Relaxed surfaces of Sr2SF2 (P-3m1)

Miller indices refer to the conventional cell with roughly a = 4.1 Å, c = 6.9 Å. A slab's termination, or an adsorbate's site, needn't be the most stable one. Unless it was free, the lattice is the bulk crystal's, which may come from another functional.

A (01-11) slab (10 F, 5 S and 10 Sr atoms), relaxed in r2SCAN+rVV10:
25
Lattice="4.1426 0 0 -2.0713 7.7459 0 0 0 29.9363" pbc="T T F"
F 2.071 4.347 7.864
Sr 0 5.606 8.412
S 0 0.008 8.533
Sr 2.071 2.115 8.895
F 0 3.409 9.574
F 0 5.976 10.859
Sr 2.071 7.292 11.51
S 2.071 1.658 11.797
Sr 0 3.784 12.044
F 2.071 5.096 12.689
F 2.071 7.644 14.049
Sr 2.071 1.194 14.73
S 0 3.323 14.968
Sr 2.071 5.452 15.207
F 0 6.749 15.887
F 2.071 1.55 17.247
Sr 0 2.863 17.893
S 2.071 4.989 18.139
Sr 0 7.101 18.426
F 0 0.671 19.078
F 0 3.238 20.362
Sr 2.071 4.531 21.041
S 0 6.639 21.403
Sr 0 1.041 21.524
F 2.071 2.299 22.072

A (0001) slab (4 F, 2 S and 4 Sr atoms), relaxed in r2SCAN+rVV10:
10
Lattice="4.1426 0 0 -2.0713 3.5876 0 0 0 27.4933" pbc="T T F"
F 0 2.392 7.72
Sr 2.071 1.196 8.535
S 0 0 10.314
Sr 0 2.392 12.081
F 2.071 1.196 12.929
F 0 2.392 14.564
Sr 2.071 1.196 15.412
S 0 0 17.179
Sr 0 2.392 18.958
F 2.071 1.196 19.774

A (01-12) slab (12 F, 6 S and 12 Sr atoms), relaxed in r2SCAN+rVV10:
30
Lattice="4.1426 0 0 0 9.9303 0 0 0 28.702" pbc="T T F"
Sr 2.071 2.075 7.871
F 0 3.434 7.932
S 0 0.005 8.085
F 0 6.583 8.521
Sr 2.071 7.87 8.654
Sr 0 4.72 10.106
F 2.071 6.128 10.413
S 2.071 2.599 10.663
F 2.071 8.985 10.859
Sr 0 0.501 11.081
Sr 2.071 7.256 12.668
F 0 8.715 12.864
S 0 5.178 13.1
F 0 1.642 13.342
Sr 2.071 3.105 13.57
Sr 0 9.856 15.132
F 2.071 1.389 15.36
S 2.071 7.784 15.602
F 2.071 4.246 15.838
Sr 0 5.705 16.034
Sr 2.071 2.53 17.621
F 0 3.976 17.842
S 0 0.432 18.039
F 0 6.833 18.289
Sr 2.071 8.241 18.596
Sr 0 5.091 20.048
F 2.071 6.379 20.181
S 2.071 3.026 20.617
Sr 0 0.956 20.831
F 2.071 9.528 20.77

A (01-13) slab (12 F, 6 S and 12 Sr atoms), relaxed in r2SCAN+rVV10:
30
Lattice="4.1426 0 0 -2.0713 12.7658 0 0 0 26.882" pbc="T T F"
F 0 3.457 7.785
Sr 2.071 2.045 7.971
S 0 0.051 8.539
Sr 0 10.857 9.484
F 2.071 6.336 9.631
F 2.071 9.581 9.611
Sr 0 5.014 9.754
S 2.071 3.027 10.627
Sr 0 1.055 11.414
F 0 12.358 11.438
Sr 2.071 8.014 11.531
F 0 9.473 11.535
S 0 6.071 12.502
F 0 2.635 13.409
Sr 2.071 4.139 13.358
Sr 0 10.985 13.524
F 2.071 12.488 13.473
S 2.071 9.053 14.38
F 2.071 5.65 15.347
F 2.071 2.765 15.444
Sr 0 7.109 15.351
Sr 0 1.303 15.468
S 0 12.097 16.255
Sr 2.071 10.109 17.128
F 0 5.543 17.271
F 0 8.787 17.251
Sr 2.071 4.266 17.398
S 0 2.306 18.343
Sr 2.071 0.313 18.911
F 2.071 11.667 19.097

A (01-11) slab (14 F, 7 S and 14 Sr atoms), relaxed in r2SCAN+rVV10 with the first 9 atoms held:
35
Lattice="4.1426 0 0 -2.0713 7.7459 0 0 0 36.2954" pbc="T T F"
Sr 2.071 5.444 15.209
F 0 6.748 15.877
F 2.071 1.56 17.239
Sr 0 2.864 17.907
S 2.071 4.985 18.148
Sr 0 7.106 18.389
F 0 0.664 19.057
F 0 3.222 20.418
Sr 2.071 4.526 21.086
F 2.071 4.348 7.863
Sr 0 5.606 8.412
S 0 0.009 8.532
Sr 2.071 2.116 8.895
F 0 3.411 9.575
F 0 5.977 10.861
Sr 2.071 7.29 11.512
S 2.071 1.659 11.795
Sr 0 3.785 12.045
F 2.071 5.095 12.691
F 2.071 7.641 14.051
Sr 2.071 1.196 14.726
S 0 3.321 14.973
S 0 6.649 21.323
Sr 0 1.029 21.569
F 2.071 2.329 22.245
F 2.071 4.875 23.604
Sr 0 6.185 24.251
S 0 0.565 24.5
Sr 2.071 2.679 24.784
F 0 3.993 25.434
F 0 6.559 26.72
Sr 0 0.108 27.4
S 2.071 2.215 27.763
Sr 0 4.364 27.884
F 2.071 5.622 28.433
